Relaxed structures from a DFT study of SO2 adsorbed on bare cubic TaN(100), distorted

They can include metastable forms and reference structures, such as a clean host or a free molecule. Learned potentials proposed many of the starting structures, and made any amorphous part.

A slab (48 N, 2 O, 1 S and 48 Ta atoms), relaxed in r2SCAN+rVV10 with the first 32 atoms held:
99
Lattice="12.4087 0 0 0 12.4087 0 0 0 22" pbc="T T F"
N 0 0 5
N 3.102 0 5
N 6.204 0 5
N 9.306 0 5
Ta 1.551 1.551 5
Ta 4.653 1.551 5
Ta 7.755 1.551 5
Ta 10.858 1.551 5
N 0 3.102 5
N 3.102 3.102 5
N 6.204 3.102 5
N 9.306 3.102 5
Ta 1.551 4.653 5
Ta 4.653 4.653 5
Ta 7.755 4.653 5
Ta 10.858 4.653 5
N 0 6.204 5
N 3.102 6.204 5
N 6.204 6.204 5
N 9.306 6.204 5
Ta 1.551 7.755 5
Ta 4.653 7.755 5
Ta 7.755 7.755 5
Ta 10.858 7.755 5
N 0 9.306 5
N 3.102 9.306 5
N 6.204 9.306 5
N 9.306 9.306 5
Ta 1.551 10.858 5
Ta 4.653 10.858 5
Ta 7.755 10.858 5
Ta 10.858 10.858 5
N 4.701 1.356 7.116
N 10.874 1.389 7.133
N 1.541 1.717 7.147
N 7.729 1.736 7.113
Ta 6.005 3.1 7.138
Ta 12.259 3.125 7.132
N 1.589 4.479 7.077
N 7.723 4.46 7.111
N 4.656 4.843 7.106
Ta 0.16 6.177 7.067
Ta 6.404 6.188 7.148
N 4.663 7.544 7.124
N 10.862 7.597 7.103
N 7.713 7.922 7.11
Ta 5.989 9.278 7.144
Ta 12.273 9.314 7.122
N 1.557 10.684 7.149
N 7.692 10.661 7.101
N 4.701 11.033 7.103
Ta 0.151 12.401 7.118
Ta 3.25 3.098 7.224
N 10.849 4.814 7.165
Ta 9.175 6.181 7.216
N 1.534 7.909 7.166
Ta 3.232 9.284 7.232
Ta 9.386 9.32 7.221
N 10.87 11.032 7.15
Ta 3.013 12.405 7.232
Ta 6.423 12.407 7.151
Ta 9.165 12.404 7.189
Ta 9.414 3.12 7.264
Ta 2.956 6.216 7.318
N 12.331 6.246 9.12
Ta 1.682 1.418 9.246
Ta 4.545 1.464 9.224
Ta 7.877 1.647 9.224
Ta 10.757 1.697 9.236
Ta 4.584 4.6 9.204
Ta 7.886 4.64 9.224
Ta 4.552 7.763 9.225
Ta 7.867 7.868 9.223
Ta 10.717 7.913 9.217
Ta 7.86 10.804 9.217
Ta 10.719 10.783 9.246
Ta 1.658 10.944 9.244
Ta 4.537 10.88 9.217
N 0.027 3.081 9.335
Ta 1.609 4.72 9.282
N 6.244 6.21 9.339
N 0.004 12.405 9.348
N 6.235 0.001 9.352
N 6.179 3.091 9.388
Ta 10.827 4.647 9.395
Ta 1.593 7.589 9.428
N 6.163 9.316 9.399
N 12.379 9.324 9.36
N 9.333 0.03 9.542
N 9.32 6.257 9.535
N 3.069 3.072 9.572
N 3.031 9.277 9.592
N 3.224 6.158 9.675
N 9.286 3.134 9.837
N 9.273 9.345 9.92
N 3.144 12.379 9.871
O 11.56 5.09 11.329
O 0.995 7.021 11.362
S 0.7 5.448 11.597

A slab (48 N, 2 O, 1 S and 48 Ta atoms), relaxed in r2SCAN+rVV10 with the first 32 atoms held:
99
Lattice="12.4087 0 0 0 12.4087 0 0 0 22" pbc="T T F"
N 0 0 5
N 3.102 0 5
N 6.204 0 5
N 9.306 0 5
Ta 1.551 1.551 5
Ta 4.653 1.551 5
Ta 7.755 1.551 5
Ta 10.858 1.551 5
N 0 3.102 5
N 3.102 3.102 5
N 6.204 3.102 5
N 9.306 3.102 5
Ta 1.551 4.653 5
Ta 4.653 4.653 5
Ta 7.755 4.653 5
Ta 10.858 4.653 5
N 0 6.204 5
N 3.102 6.204 5
N 6.204 6.204 5
N 9.306 6.204 5
Ta 1.551 7.755 5
Ta 4.653 7.755 5
Ta 7.755 7.755 5
Ta 10.858 7.755 5
N 0 9.306 5
N 3.102 9.306 5
N 6.204 9.306 5
N 9.306 9.306 5
Ta 1.551 10.858 5
Ta 4.653 10.858 5
Ta 7.755 10.858 5
Ta 10.858 10.858 5
Ta 2.964 0.011 7.12
Ta 9.095 0.016 7.149
N 4.658 1.387 7.126
N 10.811 1.373 7.108
N 1.547 1.719 7.127
N 7.746 1.758 7.095
Ta 3.256 3.102 7.114
Ta 9.498 3.102 7.149
N 7.747 4.446 7.095
N 1.547 4.486 7.126
N 4.658 4.819 7.126
N 10.811 4.831 7.107
Ta 2.964 6.192 7.12
Ta 9.095 6.188 7.149
N 4.648 7.586 7.141
N 10.806 7.563 7.105
N 1.569 7.921 7.148
N 7.817 7.945 7.099
Ta 3.251 9.306 7.114
N 1.568 10.691 7.148
N 7.818 10.668 7.099
N 4.648 11.027 7.141
N 10.806 11.049 7.104
Ta 0.085 -0.001 7.226
Ta 6.35 0.004 7.207
Ta 12.253 3.102 7.187
Ta 0.085 6.205 7.226
Ta 6.35 6.199 7.207
Ta 6.12 9.307 7.222
Ta 9.534 9.306 7.163
Ta 12.271 9.306 7.188
Ta 6.026 3.102 7.309
Ta 1.42 1.441 9.232
Ta 7.684 1.51 9.195
Ta 10.976 1.468 9.22
Ta 7.681 4.692 9.195
Ta 10.976 4.734 9.22
Ta 1.421 4.762 9.231
Ta 1.414 7.644 9.244
Ta 10.969 7.669 9.224
Ta 7.641 7.837 9.213
Ta 4.778 7.876 9.242
Ta 4.779 10.739 9.242
Ta 7.641 10.775 9.213
Ta 10.968 10.944 9.225
Ta 1.416 10.968 9.244
N 3.004 3.102 9.268
N 9.352 3.102 9.331
N 3.076 6.217 9.338
N 3.108 9.306 9.348
N 3.076 12.395 9.338
Ta 4.71 1.661 9.405
Ta 4.709 4.544 9.408
N 9.272 6.222 9.403
N 9.341 9.306 9.359
N 9.272 12.391 9.406
N 0.003 3.101 9.527
N 6.169 6.219 9.529
N 0.022 9.306 9.543
N 6.17 12.394 9.528
N 6.362 3.102 9.61
N 12.384 6.207 9.921
N 6.236 9.307 9.911
N 12.384 12.405 9.923
O 4.454 1.819 11.36
O 4.455 4.383 11.361
S 4.009 3.101 12.221

A slab (48 N, 2 O, 1 S and 48 Ta atoms), relaxed in r2SCAN+rVV10 with the first 32 atoms held:
99
Lattice="12.4087 0 0 0 12.4087 0 0 0 22" pbc="T T F"
N 0 0 5
N 3.102 0 5
N 6.204 0 5
N 9.306 0 5
Ta 1.551 1.551 5
Ta 4.653 1.551 5
Ta 7.755 1.551 5
Ta 10.858 1.551 5
N 0 3.102 5
N 3.102 3.102 5
N 6.204 3.102 5
N 9.306 3.102 5
Ta 1.551 4.653 5
Ta 4.653 4.653 5
Ta 7.755 4.653 5
Ta 10.858 4.653 5
N 0 6.204 5
N 3.102 6.204 5
N 6.204 6.204 5
N 9.306 6.204 5
Ta 1.551 7.755 5
Ta 4.653 7.755 5
Ta 7.755 7.755 5
Ta 10.858 7.755 5
N 0 9.306 5
N 3.102 9.306 5
N 6.204 9.306 5
N 9.306 9.306 5
Ta 1.551 10.858 5
Ta 4.653 10.858 5
Ta 7.755 10.858 5
Ta 10.858 10.858 5
Ta 9.156 0 7.114
N 4.591 1.361 7.099
N 10.839 1.384 7.148
N 1.601 1.742 7.104
N 7.76 1.721 7.141
Ta 3.312 3.118 7.15
Ta 9.444 3.113 7.12
N 1.596 4.474 7.107
N 7.751 4.488 7.126
N 10.861 4.821 7.126
N 4.662 4.86 7.095
Ta 2.91 6.204 7.149
Ta 9.152 6.205 7.114
N 4.663 7.548 7.094
N 10.863 7.587 7.126
N 1.596 7.934 7.107
N 7.749 7.921 7.126
Ta 3.312 9.29 7.15
Ta 9.444 9.294 7.12
N 1.602 10.665 7.104
N 7.76 10.687 7.141
N 4.591 11.047 7.099
N 10.838 11.023 7.148
Ta 0.137 -0.001 7.187
Ta 2.874 -0.001 7.164
Ta 6.288 0 7.222
Ta 6.058 3.107 7.208
Ta 12.323 3.1 7.226
Ta 0.157 6.204 7.186
Ta 6.058 9.302 7.207
Ta 12.323 9.308 7.226
Ta 6.383 6.204 7.306
Ta 7.63 1.43 9.242
Ta 4.766 1.468 9.214
Ta 1.44 1.637 9.224
Ta 10.993 1.662 9.245
Ta 10.987 4.544 9.23
Ta 1.433 4.571 9.219
Ta 4.725 4.61 9.194
Ta 1.433 7.837 9.219
Ta 4.723 7.798 9.194
Ta 10.986 7.864 9.23
Ta 10.992 10.747 9.244
Ta 1.44 10.772 9.224
Ta 4.766 10.94 9.214
Ta 7.629 10.977 9.241
N 9.3 0 9.348
N 9.331 3.088 9.338
N 3.056 6.204 9.33
N 9.404 6.204 9.269
N 9.331 9.32 9.338
N 3.066 0 9.361
N 3.135 3.083 9.406
Ta 7.699 4.763 9.406
Ta 7.699 7.645 9.406
N 3.135 9.325 9.406
N 12.385 0 9.542
N 6.239 3.087 9.528
N 12.405 6.204 9.524
N 6.238 9.321 9.527
N 6.045 6.204 9.603
N 6.172 -0.001 9.911
N 0.023 3.099 9.921
N 0.023 9.31 9.919
O 7.95 4.923 11.36
O 7.949 7.486 11.36
S 8.399 6.204 12.22

A slab (48 N, 2 O, 1 S and 48 Ta atoms), relaxed in rev-vdW-DF2 with the first 32 atoms held:
99
Lattice="12.4534 0 0 0 12.4534 0 0 0 22.0792" pbc="T T F"
N 0 0 5.018
N 3.113 0 5.018
N 6.226 0 5.018
N 9.339 0 5.018
Ta 1.557 1.557 5.018
Ta 4.67 1.557 5.018
Ta 7.783 1.557 5.018
Ta 10.897 1.557 5.018
N 0 3.113 5.018
N 3.113 3.113 5.018
N 6.226 3.113 5.018
N 9.339 3.113 5.018
Ta 1.557 4.67 5.018
Ta 4.67 4.67 5.018
Ta 7.783 4.67 5.018
Ta 10.897 4.67 5.018
N 0 6.226 5.018
N 3.113 6.226 5.018
N 6.226 6.226 5.018
N 9.339 6.226 5.018
Ta 1.557 7.783 5.018
Ta 4.67 7.783 5.018
Ta 7.783 7.783 5.018
Ta 10.897 7.783 5.018
N 0 9.339 5.018
N 3.113 9.339 5.018
N 6.226 9.339 5.018
N 9.339 9.339 5.018
Ta 1.557 10.897 5.018
Ta 4.67 10.897 5.018
Ta 7.783 10.897 5.018
Ta 10.897 10.897 5.018
N 1.592 4.497 7.101
N 4.678 4.846 7.15
Ta 0.172 6.209 7.097
N 10.914 7.621 7.132
N 7.769 7.949 7.148
N 7.757 10.708 7.149
N 4.698 1.368 7.159
N 10.914 1.393 7.162
N 1.55 1.723 7.167
N 7.772 1.728 7.151
Ta 6.059 3.105 7.169
Ta 12.303 3.132 7.18
N 7.769 4.489 7.153
N 10.896 4.83 7.186
Ta 6.404 6.219 7.17
N 4.685 7.595 7.167
N 1.545 7.942 7.184
Ta 6.053 9.325 7.171
Ta 12.321 9.345 7.168
N 1.562 10.729 7.17
N 4.696 11.065 7.154
N 10.91 11.067 7.172
Ta 0.151 12.45 7.16
Ta 6.411 12.446 7.172
Ta 9.217 12.447 7.233
Ta 3.01 -0.001 7.261
Ta 3.248 3.112 7.258
Ta 9.46 3.123 7.278
Ta 2.978 6.241 7.309
Ta 9.23 6.204 7.256
Ta 3.231 9.32 7.269
Ta 9.446 9.346 7.256
N 12.394 6.267 9.163
Ta 10.778 7.917 9.248
Ta 1.661 1.462 9.274
Ta 4.603 1.527 9.268
Ta 7.879 1.611 9.263
Ta 10.814 1.657 9.274
Ta 4.613 4.612 9.258
Ta 1.609 4.711 9.312
Ta 7.892 4.684 9.268
Ta 4.59 7.808 9.278
Ta 7.854 7.832 9.26
Ta 1.636 10.946 9.275
Ta 4.578 10.864 9.267
Ta 7.858 10.912 9.26
Ta 10.794 10.861 9.279
N 6.256 0.007 9.421
N 0.029 3.084 9.396
N 6.215 3.108 9.445
Ta 10.891 4.684 9.429
N 6.265 6.229 9.409
N 12.434 9.354 9.42
N -0.001 12.451 9.411
Ta 1.596 7.646 9.454
N 6.201 9.347 9.456
N 9.363 0.028 9.622
N 3.09 3.086 9.627
N 9.357 6.277 9.594
N 3.216 6.188 9.651
N 3.055 9.312 9.654
N 3.164 12.428 9.738
N 9.326 3.143 9.757
N 9.287 9.383 9.776
O 11.609 5.113 11.374
O 1.036 7.055 11.4
S 0.725 5.467 11.641

A slab (48 N, 2 O, 1 S and 48 Ta atoms), relaxed in vdW-DF2 with the first 32 atoms held:
99
Lattice="12.7711 0 0 0 12.7711 0 0 0 22.6424" pbc="T T F"
N 0 0 5.146
N 3.193 0 5.146
N 6.385 0 5.146
N 9.578 0 5.146
Ta 1.596 1.596 5.146
Ta 4.789 1.596 5.146
Ta 7.981 1.596 5.146
Ta 11.175 1.596 5.146
N 0 3.193 5.146
N 3.193 3.193 5.146
N 6.385 3.193 5.146
N 9.578 3.193 5.146
Ta 1.596 4.789 5.146
Ta 4.789 4.789 5.146
Ta 7.981 4.789 5.146
Ta 11.175 4.789 5.146
N 0 6.385 5.146
N 3.193 6.385 5.146
N 6.385 6.385 5.146
N 9.578 6.385 5.146
Ta 1.596 7.981 5.146
Ta 4.789 7.981 5.146
Ta 7.981 7.981 5.146
Ta 11.175 7.981 5.146
N 0 9.578 5.146
N 3.193 9.578 5.146
N 6.385 9.578 5.146
N 9.578 9.578 5.146
Ta 1.596 11.175 5.146
Ta 4.789 11.175 5.146
Ta 7.981 11.175 5.146
Ta 11.175 11.175 5.146
N 1.753 4.681 7.237
N 4.836 1.391 7.335
N 7.912 1.799 7.341
N 7.913 4.635 7.34
N 4.777 4.982 7.335
Ta 0.047 6.192 7.326
N 4.793 7.77 7.343
N 11.188 7.901 7.298
N 1.549 8.037 7.331
N 7.901 8.185 7.334
Ta 12.704 9.685 7.334
N 7.897 11.011 7.325
N 4.837 11.34 7.319
Ta 0.066 12.654 7.332
Ta 6.617 0.019 7.369
Ta 9.388 0.038 7.407
N 11.222 1.538 7.356
N 1.549 1.702 7.359
Ta 3.381 3.167 7.42
Ta 6.141 3.19 7.365
Ta 12.722 3.357 7.354
N 11.028 4.907 7.382
Ta 6.589 6.399 7.382
Ta 9.367 6.408 7.394
Ta 3.352 9.533 7.425
Ta 6.116 9.544 7.373
N 1.67 11.016 7.404
N 11.094 11.334 7.407
Ta 9.607 3.233 7.539
Ta 9.605 9.621 7.499
Ta 3.132 12.751 7.513
Ta 3.082 6.419 7.63
N 12.628 6.461 9.403
Ta 4.668 4.786 9.53
Ta 8.104 8.166 9.543
Ta 10.991 8.175 9.507
Ta 8.107 11.114 9.544
Ta 4.643 11.234 9.539
Ta 1.74 1.402 9.557
Ta 4.628 1.427 9.559
Ta 8.132 1.756 9.571
Ta 11.034 1.84 9.566
N 0.002 3.179 9.607
N 6.368 3.201 9.607
Ta 8.159 4.693 9.588
Ta 1.591 4.843 9.603
N 6.363 6.389 9.558
Ta 4.596 7.886 9.581
N 6.349 9.597 9.603
N 12.704 9.579 9.615
Ta 11.007 11.072 9.58
Ta 1.737 11.278 9.581
N 0.043 12.744 9.6
N 6.378 12.76 9.586
Ta 11.091 4.788 9.747
N 9.618 0.063 9.778
N 3.153 3.142 9.789
N 9.556 6.442 9.755
Ta 1.605 7.768 9.81
N 3.097 9.502 9.836
N 3.261 6.288 10.11
N 9.533 9.626 10.296
N 3.21 12.728 10.303
N 9.535 3.205 10.353
O 11.835 5.191 11.706
O 0.983 7.193 11.741
S 0.659 5.561 11.995

A slab (48 N and 48 Ta atoms), relaxed in rev-vdW-DF2 with the first 32 atoms held:
96
Lattice="12.4534 0 0 0 12.4534 0 0 0 22.0792" pbc="T T F"
N 0 0 5.018
N 3.113 0 5.018
N 6.226 0 5.018
N 9.339 0 5.018
Ta 1.557 1.557 5.018
Ta 4.67 1.557 5.018
Ta 7.783 1.557 5.018
Ta 10.897 1.557 5.018
N 0 3.113 5.018
N 3.113 3.113 5.018
N 6.226 3.113 5.018
N 9.339 3.113 5.018
Ta 1.557 4.67 5.018
Ta 4.67 4.67 5.018
Ta 7.783 4.67 5.018
Ta 10.897 4.67 5.018
N 0 6.226 5.018
N 3.113 6.226 5.018
N 6.226 6.226 5.018
N 9.339 6.226 5.018
Ta 1.557 7.783 5.018
Ta 4.67 7.783 5.018
Ta 7.783 7.783 5.018
Ta 10.897 7.783 5.018
N 0 9.339 5.018
N 3.113 9.339 5.018
N 6.226 9.339 5.018
N 9.339 9.339 5.018
Ta 1.557 10.897 5.018
Ta 4.67 10.897 5.018
Ta 7.783 10.897 5.018
Ta 10.897 10.897 5.018
N 7.762 4.49 7.15
N 4.694 4.851 7.149
N 4.695 7.604 7.15
N 4.695 11.077 7.149
Ta 0.148 0 7.161
Ta 6.408 0 7.176
Ta 9.213 0 7.243
N 4.696 1.378 7.15
N 10.908 1.388 7.163
N 1.549 1.727 7.165
N 7.762 1.738 7.151
Ta 3.244 3.114 7.241
Ta 6.046 3.115 7.176
Ta 12.31 3.114 7.162
N 1.548 4.501 7.165
N 10.908 4.84 7.164
Ta 0.147 6.227 7.16
Ta 6.407 6.227 7.175
Ta 9.213 6.227 7.243
N 10.908 7.614 7.163
N 1.548 7.954 7.166
N 7.761 7.964 7.151
Ta 3.244 9.341 7.24
Ta 6.045 9.34 7.176
Ta 12.31 9.341 7.163
N 1.55 10.728 7.165
N 7.761 10.715 7.15
N 10.907 11.066 7.163
Ta 3.012 0.002 7.259
Ta 9.447 3.114 7.26
Ta 3.01 6.228 7.26
Ta 9.446 9.339 7.26
Ta 1.654 1.478 9.276
Ta 4.585 1.538 9.265
Ta 7.869 1.56 9.265
Ta 10.806 1.629 9.271
Ta 10.807 4.598 9.271
Ta 1.656 4.749 9.275
Ta 4.588 4.684 9.264
Ta 7.871 4.672 9.264
Ta 1.656 7.704 9.275
Ta 4.588 7.768 9.264
Ta 7.872 7.785 9.265
Ta 10.807 7.858 9.271
Ta 10.806 10.827 9.272
Ta 4.587 10.914 9.264
Ta 7.869 10.897 9.265
Ta 1.654 10.975 9.275
N 0.002 0 9.414
N 6.256 0.001 9.438
N 0.002 3.114 9.412
N 6.201 3.113 9.422
N 0.003 6.227 9.414
N 6.257 6.228 9.437
N 0.003 9.341 9.412
N 6.202 9.341 9.423
N 9.375 0.001 9.636
N 3.087 3.113 9.62
N 9.377 6.228 9.636
N 3.087 9.34 9.621
N 3.152 -0.001 9.779
N 9.299 3.115 9.751
N 3.156 6.226 9.774
N 9.299 9.342 9.751

A slab (48 N and 48 Ta atoms), relaxed in vdW-DF2 with the first 32 atoms held:
96
Lattice="12.7711 0 0 0 12.7711 0 0 0 22.6424" pbc="T T F"
N 0 0 5.146
N 3.193 0 5.146
N 6.385 0 5.146
N 9.578 0 5.146
Ta 1.596 1.596 5.146
Ta 4.789 1.596 5.146
Ta 7.981 1.596 5.146
Ta 11.175 1.596 5.146
N 0 3.193 5.146
N 3.193 3.193 5.146
N 6.385 3.193 5.146
N 9.578 3.193 5.146
Ta 1.596 4.789 5.146
Ta 4.789 4.789 5.146
Ta 7.981 4.789 5.146
Ta 11.175 4.789 5.146
N 0 6.385 5.146
N 3.193 6.385 5.146
N 6.385 6.385 5.146
N 9.578 6.385 5.146
Ta 1.596 7.981 5.146
Ta 4.789 7.981 5.146
Ta 7.981 7.981 5.146
Ta 11.175 7.981 5.146
N 0 9.578 5.146
N 3.193 9.578 5.146
N 6.385 9.578 5.146
N 9.578 9.578 5.146
Ta 1.596 11.175 5.146
Ta 4.789 11.175 5.146
Ta 7.981 11.175 5.146
Ta 11.175 11.175 5.146
N 4.848 1.394 7.323
N 7.919 1.807 7.321
Ta 12.68 3.299 7.329
N 7.928 4.621 7.33
N 4.84 4.959 7.328
Ta 0.087 6.281 7.33
N 4.848 7.772 7.322
N 7.92 8.185 7.322
Ta 12.7 9.713 7.335
N 7.928 11.005 7.33
N 4.841 11.346 7.329
Ta 0.068 12.637 7.335
Ta 6.625 0.014 7.379
Ta 9.393 0.029 7.406
N 11.22 1.481 7.355
N 1.54 1.691 7.356
Ta 3.367 3.164 7.408
Ta 6.143 3.18 7.377
N 1.662 4.615 7.39
N 11.106 4.964 7.393
Ta 6.626 6.399 7.377
Ta 9.401 6.415 7.407
N 11.228 7.888 7.355
N 1.549 8.098 7.355
Ta 3.376 9.551 7.406
Ta 6.144 9.565 7.378
N 1.691 11.018 7.38
N 11.078 11.333 7.384
Ta 9.634 3.212 7.502
Ta 3.133 6.369 7.502
Ta 9.627 9.594 7.51
Ta 3.141 12.757 7.511
Ta 1.737 1.437 9.544
Ta 4.636 1.469 9.546
Ta 8.127 1.722 9.54
Ta 11.027 1.751 9.542
Ta 8.125 4.688 9.546
Ta 4.645 4.889 9.544
Ta 1.742 7.827 9.541
Ta 4.64 7.855 9.541
Ta 8.131 8.109 9.544
Ta 11.032 8.142 9.543
Ta 8.123 11.075 9.55
Ta 4.646 11.275 9.549
N 6.373 3.2 9.592
N 12.729 3.195 9.599
Ta 11.023 4.648 9.575
Ta 1.743 4.93 9.574
N 0.039 6.383 9.599
N 6.395 6.379 9.591
N 6.373 9.582 9.593
N 12.741 9.582 9.601
Ta 11.028 11.041 9.575
Ta 1.739 11.309 9.573
N 0.026 12.767 9.602
N 6.395 12.769 9.594
N 9.61 0.015 9.792
N 3.152 3.175 9.79
N 9.616 6.403 9.79
N 3.16 9.564 9.791
N 9.556 3.197 10.292
N 3.213 6.378 10.29
N 9.557 9.588 10.291
N 3.21 12.76 10.292
